Relaxed point defects in TiMn4N5 (I4/m)

Each is one defect in a periodic cell, named by the atoms that it adds and removes. Nearby atoms may have rearranged, and its site needn't be the most stable one. Unless it was free, the lattice is the bulk crystal's, which may come from another functional.

One N vacancy (Mn32N39Ti8, net moment 0.2 μB), relaxed in r2SCAN:
79
Lattice="6.6972 -6.6972 0 -6.6972 -6.6972 0 0 6.6972 -8.3765" pbc="T T T"
N 0.042 -6.698 -6.303
Mn 2.049 -6.02 -6.257
N -2.662 -5.315 -6.289
Mn -0.661 -4.666 -6.286
N 1.383 -4.068 -6.325
Ti 3.345 -3.361 -6.286
Ti -3.32 -3.34 -6.287
N -1.353 -2.664 -6.274
N 5.341 -2.693 -6.276
Mn -5.99 -2.021 -6.282
Mn 0.688 -2.042 -6.3
N 2.686 -1.376 -6.31
N -4.007 -1.321 -6.323
Mn -2.026 -0.663 -6.29
Mn 4.673 -0.691 -6.258
N -0.001 0.027 -6.286
Mn 2.051 0.69 -6.29
N -2.705 1.349 -6.317
Mn -0.673 2.049 -6.285
N 1.395 2.706 -6.304
N 0.667 -8.677 -4.183
N -1.966 -7.366 -4.188
Ti 0.016 -6.693 -4.163
N 2.001 -6.036 -4.187
Mn -2.66 -5.388 -4.197
Mn 4.037 -5.388 -4.179
N -0.663 -4.72 -4.194
Mn -5.375 -4.033 -4.193
Mn 1.322 -4.033 -4.183
N -3.34 -3.333 -4.184
N 3.358 -3.333 -4.193
Mn -1.305 -2.664 -4.182
Mn 5.392 -2.664 -4.194
N 0.667 -1.98 -4.193
Mn -4.026 -1.307 -4.183
Mn 2.671 -1.307 -4.193
N -1.966 -0.669 -4.188
Ti 0.016 0.004 -4.214
N 2.001 0.661 -4.189
N -0.663 1.977 -4.183
N -1.353 -9.361 -2.102
Mn 0.688 -8.739 -2.076
N 2.686 -8.073 -2.067
Mn -2.026 -7.36 -2.087
N -0.001 -6.671 -2.091
Mn -4.649 -6.02 -2.12
Mn 2.051 -6.007 -2.086
N -2.705 -5.348 -2.06
N 4.035 -5.315 -2.088
Mn 6.036 -4.666 -2.091
Mn -0.673 -4.648 -2.092
N -5.314 -4.068 -2.051
N 1.395 -3.991 -2.073
Ti -3.352 -3.361 -2.091
Ti 3.377 -3.34 -2.089
N -1.357 -2.693 -2.101
Mn 0.707 -2.021 -2.095
N 2.69 -1.321 -2.053
Mn -2.025 -0.691 -2.118
N 0.042 -0.001 -2.073
N -0.587 -11.44 0
Mn 1.323 -10.721 0
N -3.326 -10.05 0
Mn -1.298 -9.335 0
N 0.667 -8.659 0
Mn -4.003 -8.008 0
Mn 2.662 -8.006 0
N 4.718 -7.384 0
N -2.037 -7.316 0
Ti 6.57 -6.747 0
Ti 0.021 -6.648 0
N 1.989 -6.006 0
Mn -2.624 -5.361 0
Mn 4.036 -5.37 0
N -0.62 -4.679 0
Mn 1.351 -4.017 0
N -3.373 -3.411 0
Mn -1.283 -2.691 0
N 0.751 -1.932 0
